Relaxed structures from a DFT study of the aqueous equilibrium [Cd(C6H5N3)(H2O)5]²⁺ ⇌ [Cd(C6H4N3)(H2O)5]⁺ + H⁺; ligand, in any protonation state: benzotriazole

They can include metastable forms and fragments. Learned potentials proposed many of the starting structures.

A dissolved species (6 C, 1 Cd, 15 H, 3 N and 5 O atoms, charge +2, singlet), relaxed in B3LYP-D4 in a continuum of water:
30
pbc="F F F"
Cd -1.039 -1.385 -0.357
C 2.255 1.683 -0.036
C 2.774 2.926 0.362
C 1.904 3.746 1.064
C 0.569 3.355 1.364
C 0.059 2.128 0.972
C 0.933 1.286 0.258
N 0.766 0.032 -0.275
N 1.866 -0.345 -0.858
N 2.764 0.621 -0.728
H 3.797 3.223 0.128
H 2.25 4.726 1.4
H -0.067 4.047 1.921
H -0.962 1.819 1.198
O -0.286 -2.61 1.517
O 0.355 -2.617 -1.852
O -2.558 -0.368 1.108
O -1.96 -0.127 -2.123
O -2.66 -3 -0.832
H -3.109 -3.318 -0.031
H 0.525 -3.521 -1.54
H -2.647 -0.856 1.943
H 0.684 -2.617 1.567
H -1.94 0.826 -1.937
H 3.696 0.501 -1.126
H -0.542 -3.546 1.477
H -2.896 -0.333 -2.285
H -2.29 -3.797 -1.247
H 1.216 -2.16 -1.793
H -3.457 -0.323 0.743

A dissolved species (6 C, 1 Cd, 17 H, 3 N and 6 O atoms, charge +2, singlet), relaxed in B3LYP-D4 in a continuum of water:
33
pbc="F F F"
Cd -1.564 -0.105 -0.349
C 2.68 -0.556 1.083
C 3.989 -0.085 1.272
C 4.232 1.211 0.843
C 3.219 2.014 0.249
C 1.928 1.548 0.064
C 1.669 0.232 0.493
N 0.531 -0.535 0.466
N 0.778 -1.701 0.987
N 2.049 -1.735 1.36
H 4.762 -0.704 1.729
H 5.233 1.633 0.964
H 3.473 3.029 -0.066
H 1.146 2.162 -0.382
O -2.028 -2.338 0.747
O -1.592 2.274 0.039
O -2.537 0.199 1.849
O -0.755 0.894 -2.41
O -3.705 -0.127 -1.247
O -1.189 -1.836 -2.147
H -4.367 0.196 -0.613
H -1.996 -2.333 -2.355
H 0.104 1.334 -2.31
H -2.388 2.575 0.503
H -2.302 -2.987 0.08
H -2.882 -0.684 2.062
H -0.571 0.081 -2.911
H -3.78 0.465 -2.013
H -0.556 -2.507 -1.846
H 2.426 -2.58 1.792
H -3.306 0.79 1.88
H -1.583 2.769 -0.796
H -1.115 -2.592 0.984

A dissolved species (6 C, 1 Cd, 13 H, 3 N and 4 O atoms, charge +2, singlet), relaxed in B3LYP-D4 in a continuum of water:
27
pbc="F F F"
Cd -0.361 0.741 -1.714
C 0.483 -1.872 1.796
C 0.713 -2.107 3.161
C 0.682 -0.987 3.978
C 0.433 0.317 3.467
C 0.205 0.546 2.12
C 0.236 -0.583 1.28
N 0.057 -0.729 -0.074
N 0.176 -1.985 -0.403
N 0.429 -2.678 0.694
H 0.903 -3.108 3.548
H 0.855 -1.106 5.051
H 0.42 1.159 4.163
H 0.01 1.542 1.725
O -0.457 2.777 -0.614
O 1.431 1.534 -2.906
O -2.457 1.241 -2.474
O -0.335 -1.119 -3.163
H -0.543 3.523 -1.231
H -2.628 2.195 -2.543
H 1.469 1.19 -3.814
H -1.171 -1.248 -3.64
H 0.554 -3.69 0.632
H -0.242 -1.9 -2.587
H -2.645 0.881 -3.357
H 1.437 2.501 -2.994
H 0.347 2.963 -0.102

A dissolved species (6 C, 1 Cd, 15 H, 3 N and 5 O atoms, charge +2, singlet), relaxed in B3LYP-D4 in a continuum of water:
30
pbc="F F F"
Cd -1.435 -0.989 0.183
C 1.758 2.194 0.104
C 3.013 2.699 -0.272
C 3.797 1.854 -1.043
C 3.36 0.557 -1.43
C 2.122 0.059 -1.057
C 1.317 0.908 -0.274
N 0.063 0.744 0.261
N -0.276 1.816 0.917
N 0.717 2.689 0.837
H 3.345 3.694 0.026
H 4.784 2.192 -1.366
H 4.024 -0.06 -2.038
H 1.778 -0.933 -1.348
O -0.615 -1.926 2.19
O -0.214 -2.658 -0.913
O -2.853 0.548 1.334
O -2.189 -0.343 -1.951
O -3.251 -2.463 0.236
H -3.906 -2.244 0.92
H -0.671 -3.007 -1.696
H -2.266 1.308 1.513
H -0.349 -1.241 2.827
H -2.134 0.618 -2.084
H 0.629 3.597 1.296
H -1.283 -2.456 2.655
H -3.12 -0.568 -2.108
H -2.984 -3.378 0.427
H -0.042 -3.433 -0.353
H -3.12 0.221 2.209

A dissolved species (6 C, 1 Cd, 15 H, 3 N and 5 O atoms, charge +2, singlet), relaxed in B3LYP-D4 in a continuum of water:
30
pbc="F F F"
Cd -0.738 -1.362 0.883
C 1.57 2.247 -0.422
C 2.009 3.13 -1.422
C 1.576 2.847 -2.709
C 0.741 1.734 -3.001
C 0.309 0.864 -2.012
C 0.742 1.14 -0.701
N 0.512 0.503 0.495
N 1.127 1.13 1.454
N 1.762 2.169 0.929
H 2.649 3.983 -1.195
H 1.886 3.499 -3.529
H 0.434 1.564 -4.035
H -0.332 0.009 -2.228
O 0.892 -2.287 2.324
O -1.825 -0.525 2.811
O 0.172 -2.569 -0.932
O -1.953 -3.326 1.258
O -2.514 -0.668 -0.508
H 1.443 -1.598 2.732
H 0.499 -2.768 3.07
H -1.297 0.174 3.231
H -2.655 -3.204 1.917
H -3.358 -0.6 -0.032
H 0.777 -2.024 -1.462
H -2.361 0.217 -0.879
H 2.305 2.786 1.535
H -2.674 -0.103 2.598
H 0.708 -3.321 -0.631
H -2.408 -3.641 0.459

A dissolved species (6 C, 1 Cd, 15 H, 3 N and 5 O atoms, charge +2, singlet), relaxed in B3LYP-D4 in a continuum of water:
30
pbc="F F F"
Cd -0.786 -1.335 0.91
C 1.588 2.216 -0.439
C 2.035 3.087 -1.447
C 1.584 2.809 -2.729
C 0.722 1.712 -3.007
C 0.283 0.855 -2.011
C 0.734 1.126 -0.706
N 0.503 0.499 0.495
N 1.141 1.117 1.445
N 1.792 2.141 0.91
H 2.696 3.926 -1.229
H 1.898 3.452 -3.554
H 0.402 1.546 -4.038
H -0.376 0.012 -2.219
O 0.89 -2.296 2.275
O -1.822 -0.463 2.845
O 0.076 -2.605 -0.887
O -2.145 -3.197 1.303
O -2.523 -0.616 -0.518
H 1.505 -1.623 2.61
H 0.527 -2.721 3.07
H -1.345 0.316 3.178
H -1.786 -4.001 0.891
H -3.392 -0.633 -0.085
H -0.249 -2.282 -1.744
H -2.4 0.305 -0.802
H 2.354 2.747 1.508
H -2.724 -0.148 2.671
H 1.043 -2.533 -0.945
H -2.227 -3.412 2.247

A dissolved species with 12 outer waters (6 C, 1 Cd, 39 H, 3 N and 17 O atoms, charge +2, singlet), relaxed in B3LYP-D4 in a continuum of water:
66
pbc="F F F"
Cd -0.102 -1.047 0.233
C 3.206 1.803 -0.83
C 4.182 2.305 -1.707
C 4.425 1.548 -2.843
C 3.728 0.336 -3.105
C 2.767 -0.158 -2.237
C 2.512 0.6 -1.08
N 1.634 0.426 -0.037
N 1.753 1.418 0.799
N 2.683 2.246 0.351
H 4.712 3.236 -1.503
H 5.173 1.89 -3.562
H 3.96 -0.216 -4.019
H 2.226 -1.081 -2.442
O 0.177 -1.82 2.422
O 1.124 -2.88 -0.624
O -1.36 0.746 1.149
O -0.979 -0.483 -1.894
O -1.938 -2.577 0.314
H -2.249 -2.554 1.249
H 1 -2.82 -1.598
H -1.041 1.044 2.037
H 0.687 -1.186 2.992
H -0.742 0.451 -2.148
H 2.877 3.119 0.893
H -0.731 -1.844 2.788
H -1.959 -0.531 -1.82
H -1.591 -3.489 0.147
H 0.623 -3.69 -0.381
H -2.316 0.524 1.267
O 0.189 -2.554 -3.216
H -0.273 -1.746 -2.878
H 0.658 -2.283 -4.019
O 1.546 -0.006 3.898
H 1.606 -0.222 4.841
H 0.893 0.733 3.841
O -0.999 3.149 -0.086
H -1.859 3.572 -0.236
H -1.209 2.269 0.324
O -1.14 -4.944 -2.996
H -2.066 -4.843 -3.262
H -0.721 -4.066 -3.169
O -0.739 -4.914 -0.321
H -0.824 -5.771 0.122
H -0.938 -5.062 -1.283
O -2.622 -1.932 2.888
H -3.162 -2.472 3.484
H -3.216 -1.234 2.533
O -0.422 1.847 3.476
H -0.219 2.751 3.128
H -1.07 1.974 4.185
O -3.959 -0.023 1.376
H -4.657 0.631 1.531
H -4.062 -0.333 0.445
O 0.113 4.219 2.202
H -0.283 3.94 1.338
H -0.41 4.982 2.495
O -3.597 -1.054 -1.153
H -3.108 -1.787 -0.702
H -4.258 -1.477 -1.721
O 2.831 4.496 1.94
H 1.85 4.522 2.06
H 3.055 5.321 1.483
O -0.211 2.025 -2.478
H -0.473 2.529 -1.67
H -0.687 2.447 -3.208

A dissolved species with 12 outer waters (6 C, 1 Cd, 41 H, 3 N and 18 O atoms, charge +2, singlet), relaxed in B3LYP-D4 in a continuum of water:
69
pbc="F F F"
Cd -0.35 0.428 -0.442
C 3.944 -0.029 0.806
C 5.335 0.002 0.62
C 5.783 0.678 -0.505
C 4.885 1.305 -1.411
C 3.511 1.275 -1.223
C 3.042 0.589 -0.088
N 1.775 0.35 0.399
N 1.859 -0.355 1.489
N 3.133 -0.586 1.751
H 6.017 -0.481 1.321
H 6.855 0.735 -0.703
H 5.293 1.825 -2.28
H 2.83 1.757 -1.919
O -0.884 -1.973 0.257
O -1.208 2.754 -0.037
O -1.072 0.451 1.95
O 0.226 1.899 -2.348
O -2.466 0.166 -1.351
O 0.648 -1.094 -2.166
H -3.159 0.222 -0.637
H -0.122 -1.639 -2.436
H 0.705 2.666 -1.959
H -1.865 2.782 0.697
H -1.123 -2.418 -0.578
H -1.698 -0.299 2.063
H 0.813 1.497 -3.031
H -2.605 0.962 -1.921
H 1.275 -1.712 -1.709
H 3.348 -1.167 2.569
H -1.636 1.233 2.129
H -1.727 2.946 -0.841
H -0.148 -2.495 0.659
O 1.186 3.921 -0.717
H 0.333 3.69 -0.285
H 1.091 4.847 -0.986
O 1.135 -3.423 1.434
H 0.937 -4.36 1.58
H 1.466 -3.072 2.301
O 2.433 -2.687 -0.882
H 2.032 -3.014 -0.042
H 2.682 -3.483 -1.373
O -6.906 0.026 -0.018
H -7.066 0.309 -0.932
H -7.209 -0.896 0.006
O -4.251 0.327 0.666
H -3.964 -0.451 1.196
H -5.2 0.185 0.433
O 1.673 0.413 -4.156
H 1.4 -0.273 -3.495
H 2.632 0.5 -4.047
O -2.904 -1.665 1.968
H -3 -2.335 2.66
H -2.224 -2 1.328
O 0.392 -0.209 4.258
H -0.063 0.047 3.421
H -0.319 -0.319 4.907
O -2.361 2.521 -2.69
H -2.724 2.861 -3.52
H -1.393 2.377 -2.833
O 2.072 -2.301 3.748
H 2.194 -2.853 4.535
H 1.432 -1.59 4.01
O -3.042 2.401 1.923
H -3.664 1.739 1.528
H -3.554 2.97 2.515
O -1.819 -2.292 -2.377
H -2.373 -2.743 -3.03
H -2.264 -1.44 -2.161

A dissolved species (6 C, 1 Cd, 14 H, 3 N and 5 O atoms, charge +1, singlet), relaxed in B3LYP-D4 in a continuum of water:
29
pbc="F F F"
Cd 0.153 -1.889 -1.078
C -0.8 1.923 0.754
C -1.523 3.108 1.02
C -0.993 3.968 1.967
C 0.227 3.679 2.646
C 0.946 2.522 2.396
C 0.417 1.634 1.433
N 0.865 0.438 0.961
N -0.029 0.051 0.065
N -1.038 0.89 -0.101
H -2.457 3.33 0.5
H -1.519 4.896 2.205
H 0.599 4.395 3.383
H 1.88 2.302 2.917
O -0.997 -3.331 0.404
O 0.408 -3.812 -2.326
O 2.056 -2.01 0.4
O 1.4 -0.974 -2.875
O -1.943 -1.03 -1.901
H -1.936 -3.093 0.469
H -0.655 -3.244 1.309
H 0.23 -3.677 -3.272
H -0.205 -4.512 -2.046
H 1.946 -1.11 0.799
H 2.905 -1.986 -0.068
H 1.661 -0.058 -2.684
H 2.235 -1.446 -3.028
H -1.918 -0.172 -1.407
H -1.912 -0.79 -2.841

A dissolved species (6 C, 1 Cd, 12 H, 3 N and 4 O atoms, charge +1, singlet), relaxed in B3LYP-D4 in a continuum of water:
26
pbc="F F F"
Cd 0.149 1.658 -0.665
C -0.212 -1.437 0.41
C 0.303 -1.429 1.722
C 0.271 -2.632 2.411
C -0.255 -3.82 1.828
C -0.762 -3.833 0.538
C -0.736 -2.616 -0.176
N -1.151 -2.3 -1.443
N -0.903 -1.028 -1.624
N -0.34 -0.469 -0.54
H 0.709 -0.521 2.17
H 0.659 -2.675 3.432
H -0.255 -4.739 2.418
H -1.166 -4.743 0.088
O -0.801 1.408 -2.86
O 2.073 2.504 -1.591
O -1.265 3.444 -0.378
O 1.082 2.205 1.406
H -0.955 0.432 -2.769
H -0.144 1.507 -3.567
H 2.518 3.156 -1.025
H 1.925 2.956 -2.438
H -1.531 3.853 -1.219
H -0.871 4.162 0.146
H 1.056 3.16 1.582
H 0.602 1.797 2.146

A dissolved species (6 C, 1 Cd, 14 H, 3 N and 5 O atoms, charge +1, singlet), relaxed in B3LYP-D4 in a continuum of water:
29
pbc="F F F"
Cd 0.418 0.294 2.126
C -0.626 -0.953 -1.895
C -1.112 -1.788 -2.926
C -1.092 -1.276 -4.212
C -0.603 0.034 -4.492
C -0.123 0.863 -3.492
C -0.137 0.354 -2.174
N 0.254 0.898 -0.989
N 0.012 -0.027 -0.074
N -0.511 -1.145 -0.551
H -1.487 -2.792 -2.712
H -1.458 -1.887 -5.04
H -0.612 0.387 -5.526
H 0.252 1.866 -3.708
O -1.679 1.211 2.735
O 0.928 0.668 4.341
O 2.621 -0.574 2.095
O -0.452 -1.954 2.109
O 1.026 2.434 1.195
H 3.282 0.061 2.417
H -0.648 -1.995 1.139
H 0.133 0.754 4.894
H 0.89 2.188 0.245
H -2.404 0.602 2.517
H 1.44 -0.056 4.738
H -1.866 2.013 2.219
H 1.971 2.633 1.282
H 2.896 -0.784 1.188
H -1.312 -2.031 2.552

A dissolved species (6 C, 1 Cd, 14 H, 3 N and 5 O atoms, charge +1, singlet), relaxed in B3LYP-D4 in a continuum of water:
29
pbc="F F F"
Cd -0.29 1.951 -0.545
C -0.292 -2.04 1.203
C -0.589 -3.127 2.057
C 0.014 -4.339 1.768
C 0.898 -4.492 0.659
C 1.199 -3.439 -0.187
C 0.589 -2.195 0.097
N 0.667 -0.986 -0.519
N -0.119 -0.172 0.183
N -0.713 -0.745 1.214
H -1.266 -3.01 2.906
H -0.188 -5.206 2.402
H 1.347 -5.473 0.478
H 1.876 -3.558 -1.035
O -0.288 4 -1.664
O -1.661 2.954 1.088
O 1.551 2.79 0.705
O 1.121 1.026 -2.271
O -2.219 1.529 -1.862
H -0.13 4.747 -1.063
H 2.015 1.403 -2.246
H -2.819 0.898 -1.432
H -1.275 2.894 1.978
H 2.204 2.091 0.877
H -2.522 2.51 1.159
H 1.19 0.136 -1.826
H 0.419 4.057 -2.328
H -2.756 2.324 -2.015
H 2.039 3.474 0.219

A dissolved species (6 C, 1 Cd, 14 H, 3 N and 5 O atoms, charge +1, singlet), relaxed in B3LYP-D4 in a continuum of water:
29
pbc="F F F"
Cd 1.659 -1.398 -0.063
C -2.03 0.878 -0.11
C -3.415 1.127 -0.236
C -3.829 2.444 -0.124
C -2.905 3.505 0.11
C -1.546 3.275 0.237
C -1.108 1.936 0.124
N 0.133 1.38 0.196
N -0.048 0.081 0.017
N -1.309 -0.276 -0.169
H -4.123 0.315 -0.415
H -4.891 2.684 -0.216
H -3.289 4.525 0.19
H -0.84 4.088 0.417
O -0.246 -2.822 -0.474
O 1.994 -1.263 -2.405
O 2.83 0.686 0.269
O 1.803 -1.918 2.235
O 3.443 -2.852 -0.213
H -0.418 -3.438 0.255
H -0.934 -2.113 -0.39
H 1.266 -0.774 -2.824
H 2.793 -0.76 -2.63
H 3.26 0.739 1.137
H 2.027 1.261 0.334
H 1.77 -2.874 2.401
H 1.047 -1.553 2.725
H 3.357 -3.473 -0.956
H 3.55 -3.409 0.576

A dissolved species (6 C, 1 Cd, 14 H, 3 N and 5 O atoms, charge +1, singlet), relaxed in B3LYP-D4 in a continuum of water:
29
pbc="F F F"
Cd 1.676 -1.397 -0.071
C -2.009 0.887 -0.073
C -3.399 1.135 -0.142
C -3.807 2.455 -0.052
C -2.874 3.522 0.104
C -1.51 3.294 0.174
C -1.078 1.952 0.083
N 0.165 1.396 0.116
N -0.024 0.092 -0.011
N -1.291 -0.269 -0.127
H -4.114 0.318 -0.261
H -4.873 2.693 -0.101
H -3.253 4.544 0.17
H -0.796 4.112 0.293
O -0.243 -2.817 -0.43
O 2.07 -1.36 -2.405
O 2.86 0.695 0.109
O 1.778 -1.736 2.269
O 3.383 -2.943 -0.084
H -0.926 -2.107 -0.33
H -0.397 -3.434 0.303
H 1.233 -1.397 -2.896
H 2.48 -0.522 -2.677
H 3.337 0.792 0.948
H 2.062 1.275 0.186
H 1.885 -2.669 2.516
H 0.952 -1.456 2.698
H 3.418 -3.437 -0.92
H 3.294 -3.617 0.61

A dissolved species (6 C, 1 Cd, 14 H, 3 N and 5 O atoms, charge +1, singlet), relaxed in B3LYP-D4 in a continuum of water:
29
pbc="F F F"
Cd -0.878 -0.964 -0.988
C 2.076 1.896 0.678
C 2.659 2.65 1.718
C 2.073 2.558 2.971
C 0.932 1.739 3.204
C 0.347 0.993 2.193
C 0.939 1.083 0.916
N 0.642 0.503 -0.279
N 1.54 0.935 -1.175
N 2.407 1.764 -0.644
H 3.535 3.278 1.539
H 2.493 3.125 3.806
H 0.509 1.701 4.212
H -0.527 0.364 2.37
O -2.069 -2.568 -2.214
O -2.501 0.652 -1.628
O 0.34 -2.858 -0.204
O 0.373 -0.663 -3.05
O -2.295 -1.355 0.85
H -3.31 0.247 -1.98
H 0.331 -3.595 -0.837
H -2.932 -2.772 -1.818
H -3.237 -1.266 0.632
H 0.882 -1.455 -3.283
H 1.28 -2.646 -0.08
H 1.027 -0.035 -2.644
H -2.198 -2.257 1.197
H -2.171 1.216 -2.346
H -2.27 -2.268 -3.116

A dissolved species (6 C, 1 Cd, 14 H, 3 N and 5 O atoms, charge +1, singlet), relaxed in B3LYP-D4 in a continuum of water:
29
pbc="F F F"
Cd -1.454 0.459 -0.707
C 1.462 -0.494 0.609
C 1.918 0.635 1.322
C 3.133 0.51 1.977
C 3.889 -0.697 1.936
C 3.446 -1.809 1.238
C 2.21 -1.697 0.566
N 1.507 -2.592 -0.196
N 0.413 -1.983 -0.589
N 0.343 -0.726 -0.131
H 1.34 1.56 1.353
H 3.528 1.358 2.542
H 4.84 -0.739 2.472
H 4.024 -2.735 1.206
O -2.694 -0.15 1.235
O -0.653 1.408 -2.743
O -1.943 -1.597 -1.902
O -1.019 2.577 0.231
O -3.499 1.342 -1.435
H -2.738 -1.114 1.342
H -3.619 0.143 1.211
H -0.558 0.729 -3.432
H 0.24 1.773 -2.63
H -2.711 -2.06 -1.532
H -1.146 -2.073 -1.549
H -0.785 2.516 1.171
H -1.802 3.151 0.203
H -3.45 1.613 -2.367
H -4.22 0.692 -1.4

A dissolved species (6 C, 1 Cd, 14 H, 3 N and 5 O atoms, charge +1, singlet), relaxed in B3LYP-D4 in a continuum of water:
29
pbc="F F F"
Cd 1.08 -1.365 -0.628
C -1.745 1.771 1.069
C -2.164 3.1 1.248
C -1.39 4.066 0.623
C -0.242 3.735 -0.151
C 0.169 2.424 -0.325
C -0.609 1.433 0.303
N -0.492 0.067 0.337
N -1.455 -0.432 1.053
N -2.213 0.562 1.499
H -3.043 3.35 1.842
H -1.667 5.118 0.726
H 0.325 4.543 -0.617
H 1.049 2.163 -0.914
O 2.634 -0.393 -1.754
O -0.42 -2.998 0.387
O -0.441 -1.735 -2.486
O 2.177 -1.372 1.543
O 2.207 -3.468 -1.058
H -0.892 -2.591 -2.404
H 1.577 -4.172 -1.283
H -1.056 -2.427 0.862
H 2.457 0.558 -1.766
H 1.529 -1.487 2.256
H -3.025 0.357 2.082
H 0.036 -3.5 1.081
H 2.789 -3.397 -1.832
H 2.783 -2.125 1.634
H 0.041 -1.787 -3.327

A dissolved species with 12 outer waters (6 C, 1 Cd, 38 H, 3 N and 17 O atoms, charge +1, singlet), relaxed in B3LYP-D4 in a continuum of water:
65
pbc="F F F"
Cd -0.916 -0.145 0.249
C 1.947 3.091 1.342
C 2.495 4.055 2.214
C 1.804 4.304 3.39
C 0.595 3.622 3.71
C 0.045 2.674 2.862
C 0.744 2.417 1.665
N 0.5 1.568 0.627
N 1.478 1.712 -0.254
N 2.367 2.613 0.127
H 3.422 4.578 1.969
H 2.192 5.043 4.095
H 0.093 3.859 4.651
H -0.881 2.147 3.102
O -2.019 -1.969 -0.753
O -2.61 1.255 -0.636
O 0.521 -1.559 1.404
O 0.361 -0.146 -1.859
O -2.204 -0.449 2.193
H -3.069 0.704 -1.313
H 0.23 -2.498 1.382
H -2.504 -2.416 -0.023
H -3.006 0.122 2.113
H 0.903 -0.961 -2.002
H 1.431 -1.567 1.012
H 0.991 0.55 -1.536
H -2.501 -1.384 2.145
H -2.179 1.99 -1.15
H -2.669 -1.603 -1.399
O -3.403 -0.508 -2.589
H -2.729 -0.142 -3.214
H -4.23 -0.597 -3.086
O 2.988 -1.771 0.279
H 3.524 -0.944 0.239
H 2.708 -1.975 -0.642
O -1.465 3.061 -2.292
H -0.59 3.48 -2.122
H -1.309 2.375 -2.974
O -0.311 -3.967 -1.483
H -0.71 -4.616 -2.082
H -0.991 -3.26 -1.349
O 1.819 -2.432 -2.133
H 1.102 -3.101 -1.987
H 2.23 -2.648 -2.983
O -2.608 -3.149 1.653
H -1.752 -3.629 1.691
H -3.281 -3.775 1.959
O 2.682 -4.147 1.744
H 3.257 -4.838 1.382
H 2.916 -3.332 1.245
O -4.094 1.455 1.661
H -5.015 1.206 1.49
H -3.669 1.504 0.772
O 0.945 4.419 -1.817
H 1.403 4.662 -2.636
H 1.602 3.907 -1.306
O -0.051 -4.294 1.262
H -0.102 -4.337 0.28
H 0.909 -4.385 1.474
O 4.463 0.592 0.259
H 5.138 0.652 -0.434
H 3.886 1.375 0.12
O -1.284 0.688 -3.815
H -0.601 0.334 -3.186
H -0.939 0.533 -4.707

A dissolved species with 12 outer waters (6 C, 1 Cd, 38 H, 3 N and 17 O atoms, charge +1, singlet), relaxed in B3LYP-D4 in a continuum of water:
65
pbc="F F F"
Cd -0.099 -0.696 0.039
C -0.954 3.242 1.794
C -1.681 4.386 2.19
C -0.983 5.355 2.892
C 0.401 5.211 3.202
C 1.123 4.093 2.818
C 0.423 3.097 2.103
N 0.824 1.9 1.588
N -0.241 1.371 1.011
N -1.326 2.125 1.106
H -2.74 4.496 1.951
H -1.502 6.259 3.22
H 0.899 6.009 3.757
H 2.183 3.982 3.054
O -1.787 -1.743 1.327
O 0.652 -2.75 -0.763
O 1.465 -0.93 1.898
O 1.339 0.3 -1.554
O -1.788 -0.704 -1.591
H -2.479 -1.052 1.476
H -1.385 -1.954 2.208
H 0.816 -2.555 -1.725
H -0.135 -3.349 -0.702
H 1.514 0.01 2.162
H 2.385 -1.16 1.607
H 2.134 0.642 -1.07
H 1.62 -0.428 -2.156
H -2.128 0.225 -1.596
H -1.447 -0.841 -2.502
O 3.24 1.262 0.114
H 3.584 0.404 0.438
H 2.515 1.501 0.738
O 3.951 -1.367 0.924
H 4.665 -1.589 1.541
H 3.836 -2.158 0.34
O -2.586 1.931 -1.457
H -2.218 2.09 -0.557
H -3.541 1.744 -1.302
O -0.263 -2.356 3.483
H 0.473 -1.862 3.052
H -0.42 -1.9 4.324
O 3.303 -3.505 -0.662
H 3.488 -4.351 -0.226
H 2.326 -3.376 -0.588
O -1.727 -3.973 -0.313
H -1.738 -4.788 0.212
H -1.915 -3.249 0.327
O 1.435 -1.881 -3.153
H 2.149 -2.439 -3.536
H 0.773 -1.635 -3.832
O 3.645 -3.479 -3.447
H 3.535 -4.374 -3.801
H 3.593 -3.582 -2.468
O -5.108 1.113 -0.626
H -5.393 0.316 -1.099
H -4.645 0.779 0.179
O -0.296 1.846 -3.193
H 0.324 1.412 -2.563
H -1.118 1.969 -2.676
O -0.775 -0.663 -4.225
H -0.626 0.298 -4.038
H -1.382 -0.699 -4.979
O -3.504 0.39 1.52
H -3.88 0.548 2.4
H -2.801 1.082 1.404

A dissolved species with 12 outer waters (6 C, 1 Cd, 40 H, 3 N and 18 O atoms, charge +1, singlet), relaxed in B3LYP-D4 in a continuum of water:
68
pbc="F F F"
Cd 0.419 -1.286 0.361
C 2.355 2.579 1.44
C 2.822 3.534 2.368
C 2.501 3.324 3.7
C 1.736 2.198 4.12
C 1.272 1.252 3.219
C 1.593 1.46 1.862
N 1.303 0.754 0.733
N 1.846 1.397 -0.293
N 2.481 2.487 0.081
H 3.407 4.397 2.047
H 2.84 4.038 4.455
H 1.512 2.082 5.183
H 0.685 0.389 3.537
O -0.375 -3.284 -0.642
O -1.13 -0.282 -1.208
O 2.526 -1.865 -0.556
O 0.661 1.036 -2.718
O -1.348 -0.906 1.88
H -1.577 0.394 -0.637
H 2.365 -2.561 -1.236
H -0.568 -3.88 0.116
H -1.701 -0.038 1.572
H 1.094 0.355 -3.278
H 3.014 -1.163 -1.043
H 1.232 1.123 -1.902
H -2.061 -1.56 1.676
H -0.569 0.218 -1.858
H -1.258 -3.093 -1.04
O 1.059 -2.737 2.149
H 0.328 -3.399 2.174
H 1.853 -3.241 1.911
O 4.011 -0.204 -2.252
H 4.913 -0.54 -2.366
H 4.098 0.784 -2.202
O -2.225 1.366 0.635
H -1.793 2.252 0.549
H -3.197 1.496 0.662
O -0.898 3.71 0.231
H -0.06 3.735 0.716
H -0.643 3.678 -0.725
O -2.787 -2.355 -1.512
H -2.295 -1.497 -1.586
H -3.219 -2.512 -2.364
O -3.292 -2.72 1.205
H -3.268 -2.624 0.228
H -4.087 -2.217 1.511
O -1.146 -4.35 1.799
H -1.353 -5.247 2.101
H -2.003 -3.867 1.742
O 4.234 2.524 -2.04
H 3.627 2.696 -1.27
H 3.83 2.986 -2.79
O 1.668 -3.558 -2.574
H 0.841 -3.544 -2.049
H 1.646 -2.756 -3.14
O -5.347 -1.144 2.076
H -6.247 -1.454 1.892
H -5.278 -0.273 1.622
O -0.266 3.613 -2.454
H -1.046 3.785 -3.003
H 0.028 2.706 -2.701
O 2.016 -1.087 -3.91
H 2.827 -0.8 -3.42
H 2.257 -1.071 -4.849
O -5.008 1.337 0.808
H -5.409 2.063 1.313
H -5.447 1.366 -0.057
